Relaxed surfaces of Cs3BS3 (R-3c)

Miller indices refer to the conventional cell with roughly a = 12.3 Å, c = 24.1 Å. A slab's termination, or an adsorbate's site, needn't be the most stable one. Unless it was free, the lattice is the bulk crystal's, which may come from another functional.

A (0001) slab (8 B, 24 Cs and 24 S atoms), relaxed in r2SCAN with the first 22 atoms held:
56
Lattice="12.274 0 0 -6.137 10.6296 0 0 0 32.4483" pbc="T T F"
S -0.983 5.533 13.634
S 1.837 7.011 13.634
B 0 7.086 13.615
S -0.854 8.715 13.634
S 6.991 1.915 14.797
B 6.137 3.543 14.816
S 4.3 3.618 14.797
S 7.12 5.097 14.797
Cs 3.822 0.467 16.224
Cs 9.959 3.077 16.224
Cs 1.354 4.741 16.224
Cs -2.708 7.086 16.224
Cs 4.63 7.086 16.224
Cs 1.354 9.432 16.224
B 0 0 17.632
S 0.854 1.628 17.652
S -5.154 9.076 17.652
S 4.3 10.555 17.652
S -0.854 5.458 18.814
B 0 7.086 18.834
S 1.837 7.161 18.814
S -0.983 8.64 18.814
Cs 3.148 1.392 8.239
Cs 9.494 2.031 8.239
Cs 5.768 7.207 8.239
S 6.467 1.735 9.73
B 6.137 3.543 9.726
S 4.406 4.161 9.73
S 7.538 4.733 9.73
S 0.132 1.833 9.937
S -4.616 9.599 9.937
S 4.484 9.827 9.937
B 0 0 9.951
Cs 1.587 4.165 11.799
Cs -3.324 7.172 11.799
Cs 1.736 9.922 11.799
Cs 4.297 1.231 12.247
Cs 9.059 3.106 12.247
Cs 5.054 6.293 12.247
Cs 2.72 0.057 20.155
Cs 10.864 2.327 20.155
Cs 4.827 8.246 20.155
Cs 2.299 4.105 20.44
Cs -3.731 6.586 20.44
Cs 1.432 10.568 20.44
S 5.059 2.061 21.596
S 7.96 3.351 21.596
B 6.137 3.543 21.612
S 5.392 5.218 21.596
B 0 0 22.977
S 0.521 1.769 22.967
S -4.866 9.293 22.967
S 4.344 10.197 22.967
Cs 3.437 0.939 24.221
Cs 9.742 2.507 24.221
Cs 5.232 7.184 24.221

A (01-12) slab (8 B, 24 Cs and 24 S atoms), relaxed in r2SCAN:
56
Lattice="10.7128 0 0 0 12.274 0 0 0 30.3661" pbc="T T F"
Cs 3.878 2.675 8.402
Cs 9.234 3.462 8.402
S 6.934 1.026 8.519
S 1.578 5.111 8.519
Cs 10.078 7.62 9.222
Cs 4.722 10.791 9.222
S 2.79 7.894 9.542
S 8.146 10.517 9.542
B 8.096 0.068 9.574
B 2.739 6.069 9.574
S 9.217 0.983 10.745
S 3.86 5.154 10.745
Cs 6.258 7.668 11.139
Cs 0.901 10.743 11.139
Cs 6.289 2.767 11.431
Cs 0.933 3.37 11.431
S 3.357 0.933 11.599
S 8.713 5.204 11.599
S 9.649 8.024 12.718
S 4.292 10.387 12.718
B 9.653 6.19 12.829
B 4.296 12.221 12.829
Cs 2.432 7.486 12.946
Cs 7.789 10.925 12.946
S 5.273 0.784 14.148
S 10.63 5.353 14.148
Cs 8.894 2.299 14.296
Cs 3.538 3.838 14.296
Cs 10.525 8.435 16.07
Cs 5.169 9.975 16.07
S 3.433 6.921 16.218
S 8.789 11.49 16.218
Cs 6.274 1.349 17.42
Cs 0.918 4.788 17.42
B 9.766 0.053 17.538
B 4.41 6.084 17.538
S 9.771 1.887 17.648
S 4.414 4.25 17.648
S 5.349 7.07 18.767
S 10.706 11.341 18.767
Cs 2.417 8.904 18.935
Cs 7.774 9.507 18.935
Cs 2.448 1.531 19.227
Cs 7.805 4.606 19.227
S 10.202 7.12 19.621
S 4.846 11.291 19.621
S 5.917 1.757 20.824
S 0.56 4.38 20.824
B 0.611 6.205 20.792
B 5.967 12.206 20.792
Cs 9.341 1.483 21.144
Cs 3.985 4.654 21.144
S 1.772 7.163 21.847
S 7.128 11.248 21.847
Cs 4.828 8.812 21.964
Cs 10.185 9.599 21.964

A (0001) slab (8 B, 24 Cs and 24 S atoms), relaxed in r2SCAN with the first 20 atoms held:
56
Lattice="12.274 0 0 -6.137 10.6296 0 0 0 31.2859" pbc="T T F"
Cs 8.452 0.467 13.634
Cs 2.315 3.077 13.634
Cs -1.354 4.741 13.634
Cs 2.708 7.086 13.634
Cs 7.644 7.086 13.634
Cs -1.354 9.432 13.634
B 0 0 15.042
S -0.854 1.628 15.062
S 5.154 9.076 15.062
S -4.3 10.555 15.062
S 0.854 5.458 16.224
B 0 7.086 16.244
S -1.837 7.161 16.224
S 0.983 8.64 16.224
Cs 4.63 0 17.652
Cs 9.566 0 17.652
Cs 1.354 2.345 17.652
Cs -2.315 4.01 17.652
Cs 3.822 6.62 17.652
Cs -4.783 8.284 17.652
B 0 0 9.11
S 10.464 0.297 9.108
S 1.163 1.419 9.108
S 6.784 8.913 9.108
Cs 7.426 1.059 9.595
Cs -1.309 3.572 9.624
Cs 3.341 3.669 9.595
Cs 7.644 5.902 9.595
Cs 3.698 7.71 9.624
Cs -2.39 9.977 9.624
S 1.028 5.567 11.101
S -1.829 6.956 11.101
B 0 7.086 11.076
S 0.802 8.736 11.101
S 5.225 1.947 12.031
S 7.975 3.552 12.031
S 5.21 5.131 12.031
B 6.137 3.543 12.057
B 6.137 3.543 19.229
S 7.064 1.955 19.255
S 4.298 3.535 19.255
S 7.049 5.14 19.255
B 0 0 20.21
S 1.829 0.131 20.185
S 11.246 1.519 20.185
S 5.335 8.98 20.185
Cs 4.63 1.184 21.691
Cs 8.933 3.417 21.691
Cs 1.309 3.515 21.662
Cs 4.848 6.028 21.691
Cs -3.747 7.739 21.662
Cs 2.439 10.006 21.662
S -1.163 5.668 22.178
S 1.81 6.789 22.178
B 0 7.086 22.176
S -0.647 8.803 22.178

A (12-32) slab (12 B, 36 Cs and 36 S atoms), relaxed in r2SCAN with the first 40 atoms held:
84
Lattice="16.2916 0 0 -4.8417 16.8809 0 0 0 29.7538" pbc="T T F"
S 3.962 10.811 12.333
S 14.912 1.191 12.388
Cs 13.32 8.361 12.354
Cs -0.585 4.915 12.503
Cs 2.033 1.646 12.747
S -2.897 11.8 12.863
S 7.303 16.657 13.079
Cs 7.214 9.931 13.195
Cs 9.832 6.662 13.439
S 5.285 0.766 13.609
Cs 12.219 3.216 13.588
S 10.626 10.386 13.555
Cs 8.73 1.231 13.941
S 6.386 6.544 13.998
Cs 3.134 7.776 14.036
B 3.887 11.46 14.052
B 12.033 11.46 14.052
Cs -1.87 14.777 14.375
S -0.278 7.684 14.609
S 5.249 12.515 14.696
S 13.246 6.175 15.058
S 2.48 11.006 15.145
Cs 4.073 3.914 15.379
B -1.685 7.231 15.702
B 6.461 7.231 15.702
Cs -0.931 10.915 15.718
Cs 14.606 0.579 15.813
S 12.108 12.147 15.756
S 1.76 1.044 16.144
S 7.868 8.305 16.199
Cs 6.276 15.475 16.166
Cs 8.663 12.029 16.315
Cs 11.28 8.76 16.559
S 11.192 2.034 16.675
S 5.1 6.891 16.891
Cs 5.012 0.164 17.007
Cs 2.787 13.776 17.251
S 8.424 0.619 17.366
S -1.76 7.88 17.421
Cs 5.174 10.33 17.4
Cs 8.043 4.657 8.404
S 11.156 3.589 8.551
Cs 4.285 1.151 8.763
Cs 14.451 2.6 9.217
S 4.556 4.576 9.223
S 1.685 3.21 9.663
Cs 10.281 0.705 10.059
B 11.103 4.275 10.238
B 3.039 4.248 10.254
Cs 3.958 7.703 10.293
S 8.69 16.086 10.283
S 12.455 5.296 10.915
S 2.129 16.701 11.07
S 9.612 3.893 11.316
Cs 11.663 14.687 11.306
S -0.928 15.849 11.348
Cs 6.199 13.798 11.623
B 13.535 0.049 11.906
Cs 6.242 3.716 12.025
S 2.958 4.992 11.959
B 0.557 16.738 12.006
Cs 1.322 13.154 12.057
B 1.646 1.952 17.747
Cs 0.88 5.537 17.697
Cs -4.039 14.975 17.729
B 9.801 1.761 17.848
S -0.755 13.699 17.795
Cs 12.295 4.893 18.131
S 3.131 2.841 18.405
Cs 6.831 4.004 18.448
S 8.883 14.798 18.437
S 0.074 1.99 18.684
S 6.04 13.395 18.839
S 9.804 2.605 19.471
Cs -1.756 10.987 19.461
B -0.836 14.443 19.5
B 7.391 14.415 19.516
Cs 13.055 1.105 19.695
S 0.518 15.481 20.091
S -2.353 14.115 20.53
Cs 4.043 16.091 20.537
Cs 2.759 0.659 20.991
S 7.338 15.102 21.203
Cs 10.452 14.033 21.35

A (10-14) slab (8 B, 24 Cs and 24 S atoms), relaxed in r2SCAN with the first 12 atoms held:
56
Lattice="12.274 0 0 0 16.2916 0 0 0 26.8639" pbc="T T F"
S 5.283 7.322 11.982
S 6.991 15.468 11.982
Cs 4.783 3.91 12.275
Cs 7.491 12.056 12.275
Cs 1.507 1.87 13.432
Cs 8.845 1.87 13.432
Cs 3.429 10.016 13.432
Cs 10.767 10.016 13.432
Cs 7.491 7.976 14.588
Cs 4.783 16.122 14.588
S 6.991 4.564 14.882
S 5.283 12.71 14.882
Cs 9.249 3.415 8.354
Cs 3.025 11.561 8.354
Cs 1.725 1.172 9.285
Cs 10.549 9.318 9.285
S 11.378 5.726 9.672
S 0.896 13.872 9.672
Cs 2.296 7.52 10.24
Cs 9.978 15.666 10.24
S 7.069 1.944 10.4
B 12.212 4.274 10.447
S 5.205 10.09 10.4
B 0.062 12.419 10.447
S 1.728 4.245 10.773
S 10.546 12.39 10.773
S 11.228 2.754 10.881
S 1.046 10.9 10.881
B 6.123 0.591 11.201
B 6.151 8.737 11.201
S 4.282 0.654 11.307
S 7.992 8.799 11.307
Cs 8.491 5.428 11.68
Cs 3.783 13.574 11.68
Cs 3.606 6.665 15.633
Cs 8.668 14.811 15.633
B 6.142 3.179 15.744
B 6.131 11.325 15.744
S 11.417 0.774 15.76
S 4.3 3.162 15.837
S 0.857 8.92 15.76
S 7.974 11.308 15.837
B 12.083 7.536 16.394
B 0.191 15.682 16.394
S 7.131 1.805 16.462
S 5.143 9.951 16.462
S 10.254 7.784 16.575
S 2.02 15.93 16.575
Cs 9.749 4.248 16.846
S 0.532 5.927 16.849
Cs 2.525 12.394 16.846
S 11.742 14.073 16.849
Cs 1.248 2.809 17.478
Cs 11.026 10.955 17.478
Cs 4.602 0.934 18.344
Cs 7.672 9.08 18.344

A (10-11) slab (8 B, 24 Cs and 24 S atoms), relaxed in r2SCAN with the first 32 atoms held:
56
Lattice="10.7128 0 0 -3.6815 10.0604 0 0 0 35.9014" pbc="T T F"
Cs -2.844 7.823 12.802
S -0.028 1.219 13.123
S 3.377 3.927 13.053
Cs 2.512 7.383 13.374
Cs 3.49 0.385 14.325
S 5.482 5.897 14.406
B 4.469 4.364 14.466
S -0.457 6.766 15.074
Cs 0.961 3.512 15.519
Cs 5.165 9.526 15.519
S 4.504 3.298 15.964
B 0.555 7.099 16.572
S 1.647 8.577 16.633
Cs 7.869 4.812 16.713
Cs 4.064 6.299 17.665
S 9.861 1.796 17.916
S 0.521 5.924 17.986
Cs 6.318 1.42 18.236
Cs 2.512 2.907 19.188
B 9.826 0.62 19.329
S 5.052 9.202 19.269
S 5.877 4.421 19.937
Cs -1.293 4.207 20.382
Cs 1.535 8.253 20.382
S 0.126 0.954 20.827
B 5.912 3.355 21.435
S 4.899 1.822 21.496
Cs 6.891 7.334 21.576
Cs 7.869 0.336 22.528
S 7.004 3.792 22.849
S -0.304 6.5 22.779
Cs -1.169 9.956 23.099
Cs 6.748 9.264 8.158
S -0.652 9.423 8.297
Cs 6.221 0.236 9.556
S -2.125 6.914 9.647
B -0.877 8.278 9.693
S 9.45 1.827 10.235
Cs 2.22 1.7 10.621
Cs 5.519 5.686 10.944
S 0.125 8.517 11.239
B 9.585 0.744 11.701
Cs -0.279 4.824 11.72
S 4.975 9.205 11.734
Cs -0.053 2.895 24.181
B 0.796 6.976 24.201
S 1.724 8.575 24.168
S 6.575 9.262 24.663
Cs 4.862 2.033 24.958
Cs 8.161 6.019 25.281
S 0.932 5.892 25.666
B -3.136 9.502 26.208
S 1.793 0.805 26.255
Cs 4.16 7.483 26.345
S 7.351 8.357 27.605
Cs -0.048 8.515 27.744

A (10-14) slab (8 B, 24 Cs and 24 S atoms), relaxed in r2SCAN:
56
Lattice="12.274 0 0 0 16.2916 0 0 0 27.66" pbc="T T F"
Cs 11.113 7.092 7.708
Cs 1.161 15.238 7.708
S 11.482 3.594 8.431
S 0.792 11.74 8.431
S 1.851 1.941 9.145
B 0.005 2.084 9.075
S 10.423 10.087 9.145
B 12.269 10.23 9.075
S 11.261 0.651 9.691
S 1.013 8.797 9.691
Cs 1.533 5.255 10.086
Cs 10.741 13.401 10.086
Cs 9.557 3.221 11.128
Cs 2.717 11.366 11.128
Cs 4.443 2.537 11.355
Cs 7.831 10.683 11.355
Cs 1.207 0.84 12.326
Cs 11.067 8.986 12.326
S 11.543 5.701 12.746
S 0.731 13.847 12.746
Cs 2.455 7.705 13.114
Cs 9.819 15.85 13.114
S 7.078 1.94 13.425
S 5.196 10.085 13.425
S 1.927 4.147 13.46
B 0.086 4.252 13.491
S 10.347 12.293 13.46
B 12.188 12.398 13.491
B 6.051 0.589 14.169
S 4.21 0.695 14.2
S 11.333 2.902 14.235
B 6.223 8.735 14.169
S 8.064 8.84 14.2
S 0.941 11.048 14.235
Cs 8.592 5.283 14.546
Cs 3.682 13.429 14.546
S 5.406 7.287 14.914
S 6.868 15.432 14.914
Cs 4.93 4.001 15.334
Cs 7.344 12.147 15.334
Cs 1.694 2.305 16.305
Cs 10.58 10.451 16.305
Cs 8.854 1.621 16.532
Cs 3.42 9.767 16.532
Cs 7.67 7.732 17.574
Cs 4.604 15.878 17.574
S 7.15 4.191 17.969
S 5.124 12.337 17.969
S 4.286 2.9 18.515
S 7.988 11.046 18.515
B 6.132 2.758 18.585
B 6.142 10.904 18.585
S 6.929 1.247 19.229
S 5.345 9.393 19.229
Cs 4.976 5.895 19.952
Cs 7.298 14.041 19.952

A (10-14) slab (8 B, 24 Cs and 24 S atoms), relaxed in r2SCAN with the first 12 atoms held:
56
Lattice="12.274 0 0 0 16.2916 0 0 0 26.8639" pbc="T T F"
S 5.283 5.119 11.982
S 6.991 13.265 11.982
Cs 4.783 1.708 12.275
Cs 7.491 9.853 12.275
Cs 3.429 7.813 13.432
Cs 10.767 7.813 13.432
Cs 1.507 15.959 13.432
Cs 8.845 15.959 13.432
Cs 7.491 5.773 14.588
Cs 4.783 13.919 14.588
S 6.991 2.361 14.882
S 5.283 10.507 14.882
Cs 2.727 9.437 8.346
Cs 7.715 8.857 8.525
Cs 1.643 15.349 9.265
Cs 10.898 6.717 9.497
S 0.731 11.791 9.624
S 11.583 3.565 9.836
Cs 9.762 13.816 9.958
Cs 2.395 5.163 10.195
S 10.331 10.134 10.209
S 5.049 7.841 10.275
B 12.159 10.299 10.267
S 6.969 16.028 10.436
B 0.024 2.063 10.605
S 1.827 1.968 10.897
Cs 8.467 2.899 10.95
S 7.903 6.573 10.958
S 0.892 8.892 10.957
S 11.259 0.604 11.059
B 6.067 6.485 11.066
B 6.063 14.677 11.222
S 4.216 14.681 11.356
Cs 3.608 11.385 11.754
Cs 8.666 12.387 15.11
S 8.058 9.091 15.508
B 6.211 9.095 15.642
B 6.207 0.995 15.798
S 1.015 6.877 15.805
S 4.371 0.908 15.906
Cs 3.807 4.582 15.914
S 11.382 14.88 15.907
S 10.447 5.512 15.967
B 12.25 5.417 16.259
S 5.305 7.744 16.428
B 0.115 13.474 16.597
S 7.225 15.931 16.589
Cs 9.879 2.318 16.669
S 1.943 13.638 16.655
Cs 2.512 9.956 16.906
S 0.691 3.916 17.028
S 11.543 11.981 17.24
Cs 1.376 0.763 17.367
Cs 10.631 8.423 17.599
Cs 4.559 14.915 18.339
Cs 9.547 14.336 18.518

A (01-12) slab (12 B, 36 Cs and 36 S atoms), relaxed in r2SCAN with the first 32 atoms held:
84
Lattice="10.7128 0 0 0 12.274 0 0 0 38.3378" pbc="T T F"
Cs 8.846 2.315 14.204
Cs 3.49 3.822 14.204
S 3.377 6.991 16.235
Cs 10.573 8.452 16.162
Cs 5.216 9.959 16.162
S 8.734 11.42 16.235
B 9.826 0 17.443
Cs 6.318 1.354 17.41
Cs 0.961 4.783 17.41
B 4.469 6.137 17.443
S 9.861 1.837 17.512
S 4.504 4.3 17.512
S 5.482 7.12 18.621
S 0.126 11.291 18.621
Cs 2.512 1.507 19.169
Cs 7.869 4.63 19.169
Cs 2.512 8.845 19.169
Cs 7.869 9.566 19.169
S 10.255 7.12 19.717
S 4.899 11.291 19.717
S 5.877 1.837 20.826
S 0.521 4.3 20.826
B 5.912 0 20.895
Cs 9.42 1.354 20.928
Cs 4.064 4.783 20.928
B 0.555 6.137 20.895
S 1.647 6.991 22.103
S 7.004 11.42 22.103
Cs 5.165 8.452 22.176
Cs 10.521 9.959 22.176
Cs 6.891 2.315 24.133
Cs 1.535 3.822 24.133
Cs 3.843 2.686 8.376
Cs 9.199 3.451 8.376
S 6.897 1.014 8.508
S 1.54 5.123 8.508
Cs 10.036 7.617 9.262
Cs 4.679 10.794 9.262
S 2.749 7.901 9.549
S 8.106 10.51 9.549
B 8.058 0.061 9.568
B 2.702 6.076 9.568
S 9.185 0.981 10.728
S 3.829 5.156 10.728
Cs 6.223 7.665 11.177
Cs 0.867 10.746 11.177
Cs 6.25 2.766 11.399
Cs 0.893 3.371 11.399
S 3.325 0.936 11.621
S 8.681 5.201 11.621
S 9.624 8.014 12.762
S 4.267 10.397 12.762
B 9.632 6.18 12.853
B 4.275 12.231 12.853
Cs 2.4 7.501 12.959
Cs 7.756 10.91 12.959
S 5.265 0.808 14.154
S 10.622 5.329 14.154
S 10.472 0.808 24.184
S 5.116 5.329 24.184
Cs 2.625 7.501 25.379
Cs 7.982 10.91 25.379
B 6.106 6.18 25.485
B 0.749 12.231 25.485
S 6.114 8.014 25.576
S 0.757 10.397 25.576
S 1.7 0.936 26.717
S 7.056 5.201 26.717
Cs 9.488 2.766 26.938
Cs 4.131 3.371 26.938
Cs 9.514 7.665 27.161
Cs 4.158 10.746 27.161
S 6.552 0.981 27.61
S 1.196 5.156 27.61
B 7.679 0.061 28.77
B 2.323 6.076 28.77
S 2.275 7.901 28.788
S 7.632 10.51 28.788
Cs 5.702 7.617 29.076
Cs 0.345 10.794 29.076
S 8.841 1.014 29.83
S 3.485 5.123 29.83
Cs 1.182 2.686 29.962
Cs 6.539 3.451 29.962
